Relaxed structures: I4/mcm Fe2B(001) on Pna21 ZnSiN2(010)

1 cell of Fe2B(001) on 1 of ZnSiN2(010), with [100] along [001]; the film is strained by +2.9% and −1.2% in the plane and −0.9% along its normal. The learned potential PET-MAD placed the film on the substrate, for up to three pairs of terminations. DFT then relaxed up to 6 Å on each side of the interface, with the rest of the substrate held and the rest of the film rigid, and the same atoms of each slab alone.

The interface (12 B, 24 Fe, 24 N, 12 Si and 12 Zn atoms), relaxed in r2SCAN+rVV10:
84
Lattice="5.0186 0 0 0 5.2289 0 0 0 44.8" pbc="T T F"
N 3.021 2.119 7.146
Zn 4.898 2.077 7.438
N 0.799 0.33 7.545
Si 2.425 0.675 7.652
N 3.295 4.924 8.736
Zn 2.499 3.094 8.828
Si 0.018 4.845 8.9
N 0.479 3.181 9.075
N 0.472 0.561 10.316
Zn 2.509 0.447 10.517
Si 5.011 2.239 10.473
N 3.272 2.33 10.62
N 0.766 2.91 11.871
Si 2.505 2.994 12.025
Zn 0 4.793 12.033
N 2.985 4.665 12.196
N 2.985 2.051 13.421
Si 2.506 0.38 13.589
Zn 0 2.178 13.593
N 0.771 0.291 13.753
N 3.28 4.938 14.987
Zn 2.51 3.051 15.147
Si 5.015 4.849 15.151
N 0.476 3.178 15.318
N 0.476 0.563 16.544
Zn 2.51 0.436 16.715
Si 5.015 2.235 16.711
N 3.28 2.323 16.875
N 0.771 2.906 18.109
Si 2.506 2.994 18.273
Zn 0 4.792 18.269
N 2.985 4.665 18.44
N 2.987 2.05 19.665
Si 2.506 0.379 19.837
Zn 5.017 2.179 19.831
N 0.768 0.294 19.985
N 3.275 4.935 21.242
Zn 2.508 3.046 21.385
Si 5.013 4.849 21.379
N 0.478 3.182 21.55
N 0.497 0.574 22.755
Si 0.005 2.243 22.945
Zn 2.518 0.397 23.021
N 3.288 2.295 23.088
N 0.791 2.926 24.329
Si 2.532 2.925 24.523
Zn 5.006 4.948 24.475
N 2.954 4.621 24.794
Fe 0.617 1.926 26.152
Fe 3.2 1.262 26.259
Fe 3.942 3.751 26.433
Fe 1.494 4.768 26.389
B 4.795 0.325 27.442
B 2.237 2.937 27.428
Fe 1.434 1.246 28.402
Fe 3.931 2.063 28.404
Fe 0.579 3.805 28.413
Fe 3.076 4.702 28.436
B 4.783 0.33 29.438
B 2.268 2.958 29.464
Fe 3.1 1.216 30.512
Fe 0.59 2.062 30.51
Fe 3.949 3.824 30.51
Fe 1.432 4.688 30.513
B 4.769 0.335 31.559
B 2.26 2.949 31.559
Fe 1.421 1.208 32.606
Fe 3.931 2.076 32.606
Fe 0.588 3.822 32.606
Fe 3.098 4.69 32.606
B 4.769 0.335 33.652
B 2.26 2.949 33.652
Fe 3.098 1.208 34.699
Fe 0.588 2.076 34.699
Fe 3.931 3.822 34.699
Fe 1.421 4.69 34.699
B 4.769 0.335 35.746
B 2.26 2.949 35.746
Fe 1.421 1.208 36.792
Fe 3.931 2.076 36.792
Fe 0.588 3.822 36.792
Fe 3.098 4.69 36.792
B 4.769 0.335 37.839
B 2.26 2.949 37.839

The strained slab of I4/mcm Fe2B(001) alone (12 B and 24 Fe atoms), relaxed in r2SCAN+rVV10:
36
Lattice="5.0186 0 0 0 5.2289 0 0 0 25.6" pbc="T T F"
Fe 3.248 0.792 7.037
Fe 0.739 1.6 7.037
Fe 4.027 3.407 7.037
Fe 1.518 4.214 7.037
B 2.383 2.503 8.094
B 4.892 5.117 8.094
Fe 1.55 0.77 9.129
Fe 4.059 1.622 9.129
Fe 0.707 3.384 9.129
Fe 3.216 4.236 9.129
B 2.383 2.503 10.161
B 4.892 5.117 10.161
Fe 3.219 0.769 11.227
Fe 0.71 1.622 11.227
Fe 4.057 3.384 11.227
Fe 1.547 4.237 11.227
B 2.383 2.503 12.277
B 4.892 5.117 12.277
Fe 1.545 0.762 13.323
Fe 4.054 1.63 13.323
Fe 0.712 3.376 13.323
Fe 3.221 4.244 13.323
B 2.383 2.503 14.37
B 4.892 5.117 14.37
Fe 3.221 0.762 15.417
Fe 0.712 1.63 15.417
Fe 4.054 3.376 15.417
Fe 1.545 4.244 15.417
B 2.383 2.503 16.463
B 4.892 5.117 16.463
Fe 1.545 0.762 17.51
Fe 4.054 1.63 17.51
Fe 0.712 3.376 17.51
Fe 3.221 4.244 17.51
B 2.383 2.503 18.557
B 4.892 5.117 18.557

The interface (12 B, 24 Fe, 24 N, 12 Si and 12 Zn atoms), relaxed in r2SCAN+rVV10:
84
Lattice="5.0186 0 0 0 5.2289 0 0 0 44.8" pbc="T T F"
N 0.751 2.886 7.159
Zn 4.914 4.562 7.471
N 3.003 4.673 7.544
Si 2.286 3.154 7.644
N 3.003 2.047 8.73
Zn 5.012 2.131 8.837
Si 2.498 0.385 8.901
N 0.764 0.284 9.076
N 3.273 4.958 10.324
Zn 2.506 3.071 10.512
Si 5.015 4.846 10.486
N 0.473 3.169 10.633
N 0.478 0.561 11.876
Si 0 2.233 12.032
Zn 2.509 0.439 12.051
N 3.28 2.323 12.199
N 0.771 2.906 13.433
Si 2.506 2.994 13.597
Zn 0 4.792 13.593
N 2.985 4.665 13.764
N 2.985 2.051 14.99
Si 2.506 0.38 15.157
Zn 0 2.178 15.161
N 0.771 0.291 15.321
N 3.28 4.938 16.555
Zn 2.51 3.051 16.715
Si 5.015 4.849 16.719
N 0.476 3.178 16.887
N 0.476 0.563 18.112
Zn 2.51 0.436 18.283
Si 5.015 2.235 18.279
N 3.28 2.323 18.443
N 0.77 2.908 19.672
Si 2.504 2.986 19.838
Zn 5.014 4.788 19.826
N 2.983 4.656 19.986
N 2.985 2.03 21.223
Si 2.501 0.361 21.376
Zn 5.009 2.164 21.373
N 0.768 0.292 21.55
N 3.283 4.871 22.744
Si 5.011 4.842 22.943
Zn 2.513 2.96 22.986
N 0.481 3.173 23.066
N 0.49 0.556 24.354
Zn 2.489 0.175 24.474
Si 5.015 2.3 24.493
N 3.276 2.154 24.694
Fe 0.749 4.196 26.104
Fe 4.121 0.745 26.244
Fe 1.598 1.846 26.214
Fe 3.317 3.538 26.162
B 4.936 2.562 27.327
B 2.414 5.209 27.273
Fe 0.744 0.828 28.269
Fe 3.233 1.726 28.29
Fe 1.591 3.493 28.287
Fe 4.103 4.319 28.29
B 4.937 2.572 29.303
B 2.428 5.21 29.321
Fe 4.101 0.844 30.372
Fe 1.585 1.702 30.378
Fe 3.255 3.459 30.378
Fe 0.743 4.312 30.382
B 4.929 2.579 31.426
B 2.42 5.194 31.426
Fe 0.749 0.838 32.472
Fe 3.258 1.706 32.472
Fe 1.581 3.452 32.472
Fe 4.091 4.32 32.472
B 4.929 2.579 33.519
B 2.42 5.194 33.519
Fe 4.091 0.838 34.566
Fe 1.581 1.706 34.566
Fe 3.258 3.452 34.566
Fe 0.749 4.32 34.566
B 4.929 2.579 35.612
B 2.42 5.194 35.612
Fe 0.749 0.838 36.659
Fe 3.258 1.706 36.659
Fe 1.581 3.452 36.659
Fe 4.091 4.32 36.659
B 4.929 2.579 37.706
B 2.42 5.194 37.706

The strained slab of I4/mcm Fe2B(001) alone (12 B and 24 Fe atoms), relaxed in r2SCAN+rVV10:
36
Lattice="5.0186 0 0 0 5.2289 0 0 0 25.6" pbc="T T F"
B 2.193 2.553 7.37
B 4.702 5.167 7.37
Fe 1.348 0.829 8.033
Fe 3.857 1.663 8.033
Fe 0.529 3.444 8.033
Fe 3.038 4.277 8.033
B 2.193 2.553 9.201
B 4.702 5.167 9.201
Fe 3.022 0.816 10.175
Fe 0.513 1.675 10.175
Fe 3.873 3.43 10.175
Fe 1.364 4.29 10.175
B 2.193 2.553 11.216
B 4.702 5.167 11.216
Fe 1.355 0.812 12.277
Fe 3.864 1.679 12.277
Fe 0.522 3.426 12.277
Fe 3.031 4.294 12.277
B 2.193 2.553 13.323
B 4.702 5.167 13.323
Fe 3.031 0.812 14.37
Fe 0.522 1.679 14.37
Fe 3.864 3.426 14.37
Fe 1.355 4.294 14.37
B 2.193 2.553 15.417
B 4.702 5.167 15.417
Fe 1.355 0.812 16.463
Fe 3.864 1.679 16.463
Fe 0.522 3.426 16.463
Fe 3.031 4.294 16.463
B 2.193 2.553 17.51
B 4.702 5.167 17.51
Fe 3.031 0.812 18.557
Fe 0.522 1.679 18.557
Fe 3.864 3.426 18.557
Fe 1.355 4.294 18.557
